Relaxed structures: ZrW2O8

In a sheet of ZrW2O8, one O atom in 24 (1-fold site) was replaced by N, S or As. All runs used one cell of 33 atoms, in which the atoms and the in-plane lattice relaxed.

A sheet of ZrW2O8, relaxed in HSE06:
33
Lattice="0 10.2374 0 -8.8658 -5.1187 0 0 0 20.0187" pbc="T T F"
O -2.955 -1.706 6.549
O -5.911 3.412 6.549
O 0 3.412 6.549
W -2.955 -1.706 8.238
W -5.911 3.412 8.238
W 0 3.412 8.238
O -7.395 -0.857 8.833
O -4.426 -0.857 8.833
O -1.484 -0.857 8.833
O -5.911 1.714 8.833
O 0 1.714 8.833
O -7.381 4.262 8.833
O -4.44 4.262 8.833
O -1.471 4.262 8.833
O -2.955 6.833 8.833
Zr -5.911 0 10.009
Zr 0 0 10.009
Zr -2.955 5.119 10.009
O -7.381 -4.262 11.186
O -5.911 -1.714 11.186
O -7.395 0.857 11.186
O -4.426 0.857 11.186
O -1.484 0.857 11.186
O -2.955 3.405 11.186
O -4.44 5.976 11.186
O -1.471 5.976 11.186
O 0 8.523 11.186
W -5.911 -3.412 11.78
W -2.955 1.706 11.78
W 0 6.825 11.78
O -5.911 -3.412 13.47
O -2.955 1.706 13.47
O 0 6.825 13.47

A sheet of ZrW2O8, relaxed in PBEsol:
33
Lattice="0 10.2555 0 -8.8815 -5.1277 0 0 0 20.0187" pbc="T T F"
O -2.961 -1.709 6.542
O -5.921 3.418 6.542
O 0 3.418 6.542
W -2.961 -1.709 8.245
W -5.921 3.418 8.245
W 0 3.418 8.245
O -7.401 -0.855 8.832
O -4.441 -0.855 8.832
O -1.48 -0.855 8.832
O -5.921 1.709 8.832
O 0 1.709 8.832
O -7.401 4.273 8.832
O -4.441 4.273 8.832
O -1.48 4.273 8.832
O -2.961 6.837 8.832
Zr -5.921 0 10.009
Zr 0 0 10.009
Zr -2.961 5.128 10.009
O -7.401 -4.273 11.187
O -5.921 -1.709 11.187
O -7.401 0.855 11.187
O -4.441 0.855 11.187
O -1.48 0.855 11.187
O -2.961 3.419 11.187
O -4.441 5.982 11.187
O -1.48 5.982 11.187
O 0 8.546 11.187
W -5.921 -3.418 11.773
W -2.961 1.709 11.773
W 0 6.837 11.773
O -5.921 -3.418 13.477
O -2.961 1.709 13.477
O 0 6.837 13.477

A sheet of ZrW2O8, relaxed in r2SCAN:
33
Lattice="0 10.2673 0 -8.8917 -5.1336 0 0 0 20.0187" pbc="T T F"
O -2.964 -1.711 6.54
O -5.928 3.422 6.54
O 0 3.422 6.54
W -2.964 -1.711 8.238
W -5.928 3.422 8.238
W 0 3.422 8.238
O -7.414 -0.858 8.829
O -4.441 -0.858 8.829
O -1.486 -0.858 8.829
O -5.928 1.716 8.829
O 0 1.716 8.829
O -7.405 4.275 8.829
O -4.45 4.275 8.829
O -1.477 4.275 8.829
O -2.964 6.85 8.829
Zr -5.928 0 10.009
Zr 0 0 10.009
Zr -2.964 5.134 10.009
O -7.405 -4.275 11.189
O -5.928 -1.716 11.189
O -7.414 0.858 11.189
O -4.441 0.858 11.189
O -1.486 0.858 11.189
O -2.964 3.417 11.189
O -4.45 5.992 11.189
O -1.477 5.992 11.189
O 0 8.551 11.189
W -5.928 -3.422 11.781
W -2.964 1.711 11.781
W 0 6.845 11.781
O -5.928 -3.422 13.478
O -2.964 1.711 13.478
O 0 6.845 13.478

A sheet of ZrW2O8, relaxed in r2SCAN+rVV10:
33
Lattice="0 10.2476 0 -8.8747 -5.1238 0 0 0 20.0187" pbc="T T F"
O -2.958 -1.708 6.539
O -5.916 3.416 6.539
O 0 3.416 6.539
W -2.958 -1.708 8.237
W -5.916 3.416 8.237
W 0 3.416 8.237
O -7.398 -0.856 8.828
O -4.435 -0.856 8.828
O -1.482 -0.856 8.828
O -5.916 1.711 8.828
O 0 1.711 8.828
O -7.393 4.268 8.828
O -4.44 4.268 8.828
O -1.476 4.268 8.828
O -2.958 6.835 8.828
Zr -5.916 0 10.009
Zr 0 0 10.009
Zr -2.958 5.124 10.009
O -7.393 -4.268 11.191
O -5.916 -1.711 11.191
O -7.398 0.856 11.191
O -4.435 0.856 11.191
O -1.482 0.856 11.191
O -2.958 3.413 11.191
O -4.44 5.979 11.191
O -1.476 5.979 11.191
O 0 8.536 11.191
W -5.916 -3.416 11.782
W -2.958 1.708 11.782
W 0 6.832 11.782
O -5.916 -3.416 13.479
O -2.958 1.708 13.479
O 0 6.832 13.479

A sheet of ZrW2O8, relaxed in HSE12s:
33
Lattice="0 10.1998 0 -8.8333 -5.0999 0 0 0 20.0187" pbc="T T F"
O -2.944 -1.7 6.563
O -5.889 3.4 6.563
O 0 3.4 6.563
W -2.944 -1.7 8.242
W -5.889 3.4 8.242
W 0 3.4 8.242
O -7.37 -0.855 8.838
O -4.408 -0.855 8.838
O -1.481 -0.855 8.838
O -5.889 1.71 8.838
O 0 1.71 8.838
O -7.352 4.245 8.838
O -4.425 4.245 8.838
O -1.463 4.245 8.838
O -2.944 6.81 8.838
Zr -5.889 0 10.009
Zr 0 0 10.009
Zr -2.944 5.1 10.009
O -7.352 -4.245 11.181
O -5.889 -1.71 11.181
O -7.37 0.855 11.181
O -4.408 0.855 11.181
O -1.481 0.855 11.181
O -2.944 3.39 11.181
O -4.425 5.955 11.181
O -1.463 5.955 11.181
O 0 8.49 11.181
W -5.889 -3.4 11.776
W -2.944 1.7 11.776
W 0 6.8 11.776
O -5.889 -3.4 13.456
O -2.944 1.7 13.456
O 0 6.8 13.456

N substituting for O (1-fold site) in a sheet of ZrW2O8, 1 in 24, spin-polarized, relaxed in HSE06:
33
Lattice="0.039 10.2335 0 -8.843 -5.1505 0 0 0 20.0187" pbc="T T F"
N -0.344 3.617 6.527
O -5.574 3.581 6.559
O -2.928 8.165 6.559
W -5.744 3.438 8.233
W -2.889 8.384 8.233
W -0.034 3.438 8.279
O -7.357 -0.835 8.642
O -0.033 1.683 8.642
O -5.783 1.694 8.686
O -1.398 9.289 8.686
O -4.382 -0.92 8.753
O -7.277 4.232 8.753
O -4.352 4.233 9.037
O -2.881 6.78 9.037
O -1.406 4.23 9.182
Zr -5.867 -0.005 9.868
Zr 0.031 10.211 9.868
Zr -2.895 5.09 10.276
O -7.397 0.86 10.984
O -1.522 0.87 10.984
O -7.421 -4.242 11.054
O -5.958 -1.709 11.054
O -4.447 0.843 11.118
O 0.007 8.558 11.118
O -4.45 5.987 11.356
O -2.983 3.384 11.462
O -1.462 6.019 11.462
W -6.007 -3.37 11.748
W -2.956 1.611 11.775
W -8.756 1.731 11.775
O -6.181 -3.269 13.425
O -2.871 1.331 13.439
O -8.471 1.798 13.439

N substituting for O (1-fold site) in a sheet of ZrW2O8, 1 in 24, spin-polarized, relaxed in PBEsol:
33
Lattice="0.0399 10.2446 0 -8.8522 -5.1568 0 0 0 20.0187" pbc="T T F"
O -5.517 3.631 6.563
N -0.38 3.641 6.552
O -2.939 8.095 6.563
W -5.734 3.453 8.243
W -2.893 8.373 8.243
W -0.047 3.45 8.298
O -7.358 -0.823 8.616
O -0.042 1.673 8.616
O -4.395 -0.92 8.726
O -5.784 1.691 8.655
O -7.289 4.243 8.726
O -1.393 9.297 8.655
O -4.355 4.24 9.094
O -2.886 6.785 9.094
O -1.418 4.241 9.219
Zr -5.87 -0.001 9.84
Zr 0.029 10.217 9.84
Zr -2.897 5.095 10.329
O -7.434 -4.25 11.021
O -5.964 -1.704 11.021
O -7.397 0.851 10.966
O -1.511 0.869 10.966
O -4.453 0.843 11.091
O 0.007 8.568 11.091
O -4.45 5.991 11.406
O -2.98 3.391 11.51
O -1.462 6.019 11.51
W -6.027 -3.366 11.733
W -2.955 1.601 11.766
W -8.752 1.736 11.766
O -6.249 -3.238 13.418
O -2.879 1.279 13.438
O -8.436 1.83 13.438

N substituting for O (1-fold site) in a sheet of ZrW2O8, 1 in 24, spin-polarized, relaxed in r2SCAN:
33
Lattice="0.0384 10.2552 0 -8.862 -5.1609 0 0 0 20.0187" pbc="T T F"
N -0.38 3.645 6.532
O -5.54 3.623 6.56
O -2.941 8.125 6.56
W -5.745 3.453 8.237
W -2.896 8.387 8.237
W -0.044 3.451 8.282
O -7.371 -0.83 8.617
O -0.038 1.682 8.617
O -4.394 -0.923 8.733
O -5.795 1.696 8.659
O -7.293 4.245 8.733
O -1.399 9.309 8.659
O -4.36 4.239 9.077
O -2.884 6.795 9.077
O -1.405 4.237 9.218
Zr -5.88 -0.002 9.847
Zr 0.029 10.232 9.847
Zr -2.9 5.1 10.317
O -7.438 -4.253 11.036
O -5.97 -1.71 11.036
O -7.416 0.855 10.969
O -1.521 0.878 10.969
O -4.458 0.851 11.097
O 0.001 8.573 11.097
O -4.458 6 11.393
O -2.989 3.394 11.508
O -1.467 6.029 11.508
W -6.028 -3.371 11.744
W -2.962 1.607 11.773
W -8.768 1.739 11.773
O -6.234 -3.253 13.425
O -2.884 1.291 13.439
O -8.455 1.83 13.439

S substituting for O (1-fold site) in a sheet of ZrW2O8, 1 in 24, relaxed in HSE06:
33
Lattice="0 10.2316 0 -8.8608 -5.1158 0 0 0 20.0187" pbc="T T F"
S 0 3.411 6.131
O -2.954 -1.705 6.559
O -5.907 3.411 6.559
W -2.954 -1.705 8.249
W -5.907 3.411 8.249
W 0 3.411 8.248
O -4.426 -0.859 8.844
O -1.485 -0.853 8.844
O -5.91 1.712 8.844
O -7.376 4.262 8.844
O -4.435 4.257 8.844
O -2.95 6.828 8.844
O -7.398 -0.86 8.851
O 0 1.721 8.851
O -1.463 4.255 8.851
Zr -5.909 -0.001 10.023
Zr 0 0.003 10.023
Zr -2.951 5.115 10.023
O -5.906 -1.713 11.201
O -7.39 0.857 11.201
O -4.424 0.856 11.196
O -1.484 0.855 11.201
O -2.955 3.403 11.201
O -7.377 5.971 11.201
O -4.437 5.972 11.196
O -1.471 5.973 11.201
O 0 8.519 11.196
W -2.955 1.705 11.795
W -5.906 6.82 11.795
W 0 6.822 11.795
O -2.958 1.703 13.484
O -5.903 6.819 13.484
O 0 6.826 13.484

S substituting for O (1-fold site) in a sheet of ZrW2O8, 1 in 24, relaxed in PBEsol:
33
Lattice="0 10.2506 0 -8.8773 -5.1253 0 0 0 20.0187" pbc="T T F"
S 0 3.417 6.13
O -2.959 -1.708 6.552
O -5.918 3.417 6.552
W -2.959 -1.708 8.256
W -5.918 3.417 8.256
W 0 3.417 8.257
O -7.403 -0.857 8.848
O -4.441 -0.856 8.843
O -1.48 -0.851 8.843
O -5.921 1.708 8.843
O 0 1.714 8.848
O -7.397 4.274 8.843
O -4.437 4.269 8.843
O -1.474 4.268 8.848
O -2.956 6.833 8.843
Zr -5.92 -0.001 10.022
Zr 0 0.002 10.022
Zr -2.957 5.124 10.022
O -5.917 -1.708 11.202
O -7.396 0.855 11.202
O -4.439 0.854 11.197
O -1.479 0.853 11.202
O -2.96 3.418 11.202
O -7.398 5.978 11.202
O -4.438 5.979 11.197
O -1.481 5.98 11.202
O 0 8.543 11.197
W -5.917 -3.417 11.787
W -2.96 1.708 11.787
W 0 6.835 11.787
O -2.963 1.706 13.491
O -5.914 6.832 13.491
O 0 6.838 13.491

S substituting for O (1-fold site) in a sheet of ZrW2O8, 1 in 24, relaxed in r2SCAN:
33
Lattice="0 10.2612 0 -8.8865 -5.1306 0 0 0 20.0187" pbc="T T F"
S 0 3.42 6.123
O -2.962 -1.71 6.55
O -5.924 3.42 6.55
W -2.962 -1.71 8.249
W -5.924 3.42 8.249
W 0 3.42 8.247
O -7.417 -0.862 8.847
O -4.442 -0.861 8.84
O -1.487 -0.853 8.84
O -5.929 1.715 8.84
O 0 1.723 8.847
O -7.399 4.277 8.84
O -4.445 4.269 8.84
O -1.47 4.269 8.847
O -2.957 6.845 8.84
Zr -5.926 -0.001 10.023
Zr 0 0.002 10.023
Zr -2.96 5.129 10.023
O -7.401 -4.274 11.206
O -5.923 -1.714 11.206
O -7.409 0.858 11.206
O -4.439 0.858 11.199
O -1.485 0.856 11.206
O -2.963 3.416 11.206
O -4.448 5.988 11.199
O -1.478 5.989 11.206
O 0 8.546 11.199
W -5.924 -3.421 11.795
W -2.963 1.71 11.795
W 0 6.842 11.795
O -2.967 1.707 13.493
O -5.92 6.838 13.493
O 0 6.846 13.493

S substituting for O (1-fold site) in a sheet of ZrW2O8, 1 in 24, relaxed in HSE12s:
33
Lattice="0 10.1938 0 -8.8281 -5.0969 0 0 0 20.0187" pbc="T T F"
S 0 3.398 6.142
O -2.943 -1.699 6.573
O -5.885 3.398 6.573
W -2.943 -1.699 8.253
W -5.885 3.398 8.253
W 0 3.398 8.252
O -4.408 -0.857 8.849
O -1.481 -0.851 8.849
O -5.889 1.708 8.849
O -7.347 4.246 8.849
O -4.421 4.24 8.849
O -2.939 6.805 8.849
O -7.372 -0.858 8.856
O 0 1.717 8.856
O -1.456 4.238 8.856
Zr -5.888 -0.001 10.023
Zr 0 0.003 10.023
Zr -2.94 5.096 10.023
O -5.884 -1.709 11.196
O -7.364 0.855 11.196
O -4.406 0.854 11.191
O -1.48 0.853 11.196
O -2.944 3.388 11.196
O -7.348 5.95 11.196
O -4.422 5.951 11.191
O -1.464 5.952 11.196
O 0 8.486 11.191
W -2.944 1.698 11.791
W -5.884 6.795 11.791
W 0 6.797 11.791
O -2.947 1.697 13.47
O -5.881 6.793 13.47
O 0 6.801 13.47

As substituting for O (1-fold site) in a sheet of ZrW2O8, 1 in 24, spin-polarized, relaxed in HSE06:
33
Lattice="0.0185 10.2559 0 -8.8522 -5.144 0 0 0 20.0187" pbc="T T F"
As -8.787 -2.027 5.969
O -2.788 -1.587 6.572
O -6.091 3.494 6.572
W -8.819 -1.811 8.304
W -2.905 -1.682 8.258
W -5.946 3.435 8.257
O -4.408 -0.851 8.798
O -7.383 -0.845 8.778
O -5.894 1.718 8.792
O -4.439 4.277 8.755
O -1.458 4.258 8.794
O -2.926 6.848 8.756
O -0.023 1.677 8.943
O -7.368 4.247 9.001
O -1.46 9.379 8.996
Zr -2.92 5.112 9.911
Zr -5.9 0 9.966
Zr 0.009 10.231 10.207
O -5.903 -1.717 11.135
O -7.392 0.846 11.144
O -2.982 3.418 11.13
O -4.424 5.996 11.096
O -1.475 5.992 11.139
O -4.433 0.867 11.159
O -7.376 -4.262 11.318
O -1.494 0.884 11.322
O -0.003 8.534 11.371
W -5.858 -3.399 11.777
W -3.002 1.751 11.797
W -0.01 6.782 11.81
O -3.098 1.826 13.482
O -0.013 6.625 13.492
O -5.706 6.904 13.461

As substituting for O (1-fold site) in a sheet of ZrW2O8, 1 in 24, spin-polarized, relaxed in PBEsol:
33
Lattice="0.0159 10.2771 0 -8.8669 -5.1523 0 0 0 20.0187" pbc="T T F"
As -8.764 -2.037 5.984
O -2.793 -1.562 6.566
O -6.122 3.491 6.565
W -8.833 -1.818 8.321
W -2.914 -1.68 8.264
W -5.965 3.437 8.263
O -4.447 4.29 8.74
O -2.939 6.853 8.731
O -7.391 -0.844 8.795
O -4.426 -0.849 8.804
O -5.906 1.712 8.795
O -1.473 4.264 8.77
O -0.021 1.66 8.939
O -7.394 4.253 9.009
O -1.462 9.398 9.011
Zr -2.931 5.126 9.891
Zr -5.91 0.002 9.977
Zr 0.007 10.25 10.217
O -5.909 -1.708 11.149
O -2.986 3.441 11.117
O -4.423 6.009 11.08
O -1.483 6.008 11.108
O -7.395 0.85 11.156
O -4.445 0.872 11.164
O -7.392 -4.269 11.32
O -1.486 0.893 11.326
O -0.005 8.562 11.39
W -5.862 -3.406 11.769
W -3.004 1.767 11.788
W -0.017 6.795 11.801
O -3.099 1.852 13.487
O -0.045 6.619 13.495
O -5.703 6.905 13.467

As substituting for O (1-fold site) in a sheet of ZrW2O8, 1 in 24, spin-polarized, relaxed in r2SCAN:
33
Lattice="0.0175 10.2861 0 -8.8751 -5.1582 0 0 0 20.0187" pbc="T T F"
As -8.783 -2.038 5.967
O -2.787 -1.571 6.566
O -6.131 3.499 6.565
W -8.84 -1.821 8.306
W -2.914 -1.684 8.258
W -5.968 3.442 8.257
O -4.45 4.293 8.734
O -2.936 6.862 8.731
O -4.428 -0.858 8.794
O -7.404 -0.846 8.786
O -5.904 1.718 8.788
O -1.464 4.267 8.775
O -0.021 1.672 8.943
O -7.392 4.253 9.013
O -1.469 9.406 9.012
Zr -2.932 5.129 9.894
Zr -5.915 0 9.971
Zr 0.008 10.26 10.22
O -5.921 -1.716 11.146
O -2.992 3.434 11.12
O -4.433 6.016 11.083
O -1.48 6.014 11.118
O -7.405 0.857 11.15
O -4.441 0.865 11.165
O -7.396 -4.274 11.331
O -1.49 0.896 11.337
O -0.007 8.566 11.396
W -5.869 -3.409 11.777
W -3.009 1.764 11.797
W -0.015 6.801 11.809
O -3.111 1.852 13.49
O -0.034 6.622 13.497
O -5.704 6.918 13.468

As substituting for O (1-fold site) in a sheet of ZrW2O8, 1 in 24, spin-polarized, relaxed in r2SCAN+rVV10:
33
Lattice="0.0163 10.2689 0 -8.8533 -5.1485 0 0 0 20.0187" pbc="T T F"
As -8.759 -2.017 5.967
O -2.766 -1.559 6.567
O -6.128 3.488 6.566
W -8.82 -1.825 8.306
W -2.907 -1.685 8.257
W -5.956 3.431 8.256
O -4.433 4.274 8.725
O -2.942 6.842 8.713
O -7.384 -0.854 8.794
O -4.42 -0.857 8.789
O -5.893 1.708 8.781
O -1.459 4.261 8.773
O -0.03 1.656 8.934
O -7.372 4.245 9.025
O -1.465 9.373 9.031
Zr -2.927 5.122 9.887
Zr -5.9 0 9.97
Zr 0.007 10.242 10.227
O -7.388 0.86 11.145
O -2.98 3.439 11.123
O -4.428 6.004 11.07
O -1.484 6.023 11.103
O -5.896 -1.703 11.159
O -4.431 0.873 11.158
O -7.385 -4.251 11.334
O -1.484 0.899 11.342
O 0.001 8.561 11.418
W -5.851 -3.399 11.779
W -3.002 1.769 11.798
W -0.017 6.793 11.808
O -3.111 1.855 13.49
O -0.042 6.593 13.494
O -5.678 6.898 13.47

As substituting for O (1-fold site) in a sheet of ZrW2O8, 1 in 24, spin-polarized, relaxed in HSE12s:
33
Lattice="0.0176 10.2191 0 -8.8199 -5.1248 0 0 0 20.0187" pbc="T T F"
As -8.776 -2.009 5.974
O -2.787 -1.6 6.585
O -6.051 3.481 6.584
W -8.79 -1.799 8.306
W -2.897 -1.68 8.262
W -5.919 3.424 8.261
O -7.357 -0.842 8.779
O -4.389 -0.848 8.802
O -5.872 1.717 8.799
O -1.449 4.246 8.811
O -4.421 4.26 8.769
O -2.915 6.827 8.776
O -0.023 1.676 8.941
O -7.337 4.235 8.995
O -1.456 9.347 8.987
Zr -2.91 5.095 9.926
Zr -5.88 -0.001 9.964
Zr 0.008 10.196 10.193
O -5.882 -1.713 11.13
O -7.367 0.842 11.14
O -2.972 3.403 11.137
O -4.411 5.974 11.101
O -1.469 5.971 11.15
O -4.416 0.863 11.153
O -7.349 -4.244 11.305
O -1.492 0.878 11.307
O -0.002 8.5 11.35
W -5.841 -3.386 11.774
W -2.991 1.739 11.793
W -0.007 6.761 11.806
O -5.7 6.881 13.449
O -3.081 1.803 13.47
O -0.001 6.621 13.48
